Relaxed crystal structures

Cs6Fe2O5 (C2/m), relaxed in r2SCAN:
{"group": "C2/m", "cell": {"a": 7.45, "b": 12.303, "c": 7.342, "beta": 95.77}, "sites": [["Cs", "4g", 0, 0.2425, 0], ["Cs", "4h", 0, 0.2124, 0.5], ["Cs", "4i", 0.3529, 0, 0.6886], ["Fe", "4i", 0.1939, 0, 0.1845], ["O", "2a", 0, 0, 0], ["O", "8j", 0.2062, 0.3708, 0.7276]]}

ZnFe2O4 (R3m), relaxed in r2SCAN:
{"group": "R3m", "cell": {"a": 5.937, "c": 14.581}, "sites": [["Zn", "3a", 0, 0, 0.376], ["Zn", "3a", 0, 0, -0.0008], ["Fe", "3a", 0, 0, 0.6211], ["Fe", "9b", 0.5017, 0.4983, 0.4977], ["O", "3a", 0, 0, 0.2407], ["O", "3a", 0, 0, 0.7522], ["O", "9b", 0.1556, 0.8444, 0.0885], ["O", "9b", 0.8395, 0.1605, 0.9091]]}

MnFe2O4 (R3m), relaxed in r2SCAN:
{"group": "R3m", "cell": {"a": 5.95, "c": 14.706}, "sites": [["Mn", "3a", 0, 0, 0.376], ["Mn", "3a", 0, 0, 0.9994], ["Fe", "3a", 0, 0, 0.6227], ["Fe", "9b", 0.502, 0.498, 0.4994], ["O", "3a", 0, 0, 0.2427], ["O", "3a", 0, 0, 0.7562], ["O", "9b", 0.1567, 0.8433, 0.0905], ["O", "9b", 0.8403, 0.1597, 0.9136]]}

Fe3ScO6 (R3), relaxed in r2SCAN:
{"group": "R3", "cell": {"a": 5.102, "c": 13.869}, "sites": [["Sc", "3a", 0, 0, 0.1445], ["Fe", "3a", 0, 0, 0.3565], ["Fe", "3a", 0, 0, 0.6454], ["Fe", "3a", 0, 0, 0.8569], ["O", "9b", 0.3142, 0.0049, 0.2523], ["O", "9b", 0.7107, 0.0178, 0.751]]}

Fe3CrO6 (R3), relaxed in r2SCAN:
{"group": "R3", "cell": {"a": 5.004, "c": 13.679}, "sites": [["Cr", "3a", 0, 0, 0.152], ["Fe", "3a", 0, 0, 0.3594], ["Fe", "3a", 0, 0, 0.6419], ["Fe", "3a", 0, 0, 0.8513], ["O", "9b", 0.3055, 1.0007, 0.2468], ["O", "9b", 0.6868, 0.9916, 0.7495]]}

Fe3RhO6 (R3), relaxed in r2SCAN:
{"group": "R3", "cell": {"a": 5.047, "c": 13.845}, "sites": [["Rh", "3a", 0, 0, 0.152], ["Fe", "3a", 0, 0, 0.3556], ["Fe", "3a", 0, 0, 0.6392], ["Fe", "3a", 0, 0, 0.846], ["O", "9b", 0.3139, 0.0023, 0.2449], ["O", "9b", 0.6962, 0.0013, 0.7448]]}
